Relaxed surfaces of MgNi2O3 (Immm)

Miller indices refer to the conventional cell with roughly a = 3.0 Å, b = 4.2 Å, c = 8.8 Å. A slab's termination, or an adsorbate's site, needn't be the most stable one. Unless it was free, the lattice is the bulk crystal's, which may come from another functional.

A (010) slab with OH added as an adsorbate (HMg16Ni32O49, net moment 1 μB), relaxed in HSE06+D4 with the first 48 atoms held:
98
Lattice="5.9288 0 0 0 17.6325 0 0 0 20.5888" pbc="T T F"
O 1.482 1.473 5.908
O 4.447 1.473 5.908
Ni 0 2.944 5.938
Ni 2.964 2.944 5.938
O 1.482 4.41 5.933
O 4.447 4.41 5.933
Ni 0 5.878 5.943
Ni 2.964 5.878 5.943
O 1.482 7.346 5.904
O 4.447 7.346 5.904
O 1.482 10.289 5.908
O 4.447 10.289 5.908
Ni 0 11.76 5.938
Ni 2.964 11.76 5.938
O 1.482 13.227 5.933
O 4.447 13.227 5.933
Ni 0 14.695 5.943
Ni 2.964 14.695 5.943
O 1.482 16.162 5.904
O 4.447 16.162 5.904
Mg 0 0.002 5.967
Mg 2.964 0.002 5.967
Mg 0 8.818 5.967
Mg 2.964 8.818 5.967
Ni 1.482 1.475 7.992
Ni 4.447 1.475 7.992
O 0 2.932 7.998
O 2.964 2.932 7.998
Mg 1.482 4.405 7.998
Mg 4.447 4.405 7.998
O 0 5.876 8.007
O 2.964 5.876 8.007
Ni 1.482 7.335 7.986
Ni 4.447 7.335 7.986
O 0 8.813 8.02
O 2.964 8.813 8.02
Ni 1.482 10.291 7.992
Ni 4.447 10.291 7.992
O 0 11.748 7.998
O 2.964 11.748 7.998
Mg 1.482 13.222 7.998
Mg 4.447 13.222 7.998
O 0 14.693 8.007
O 2.964 14.693 8.007
Ni 1.482 16.151 7.986
Ni 4.447 16.151 7.986
O 0 17.63 8.02
O 2.964 17.63 8.02
O 4.448 1.452 10.071
Ni 2.964 2.928 10.089
Ni 5.923 2.928 10.089
O 1.479 4.403 10.065
O 4.443 4.407 10.058
Ni -0.001 5.881 10.099
Ni 2.96 5.881 10.099
O 1.481 7.347 10.083
O 4.445 7.347 10.083
Mg 2.964 8.808 10.09
Mg 5.928 8.808 10.09
O 1.482 10.275 10.089
O 4.446 10.275 10.089
Ni 0 11.737 10.094
Ni 2.965 11.737 10.095
O 1.483 13.218 10.068
O 4.447 13.218 10.068
Ni 0.002 14.696 10.099
Ni 2.965 14.696 10.098
O 1.482 16.161 10.076
O 4.453 16.16 10.081
Mg 0 17.625 10.094
Mg 2.969 17.622 10.083
O 1.482 1.449 10.203
O 0.021 0.008 12.149
Ni 4.431 1.461 12.13
O 2.956 2.916 12.124
O 5.914 2.918 12.121
Mg 1.474 4.381 12.133
Mg 4.439 4.399 12.111
Ni 1.48 7.33 12.139
Ni 4.444 7.332 12.139
Ni 1.482 10.271 12.143
Ni 4.446 10.271 12.142
Mg 1.483 13.213 12.118
Mg 4.448 13.21 12.118
Ni 4.446 16.146 12.135
Ni 1.494 16.16 12.134
O 2.973 17.614 12.107
Ni 1.48 1.463 12.198
O 2.96 5.86 12.184
O 5.924 5.861 12.184
O 2.963 8.804 12.155
O 5.928 8.804 12.155
O 0.001 11.747 12.183
O 2.965 11.746 12.183
O 0.001 14.692 12.186
O 2.968 14.685 12.182
O 1.503 1.5 13.977
H 0.773 0.928 14.232
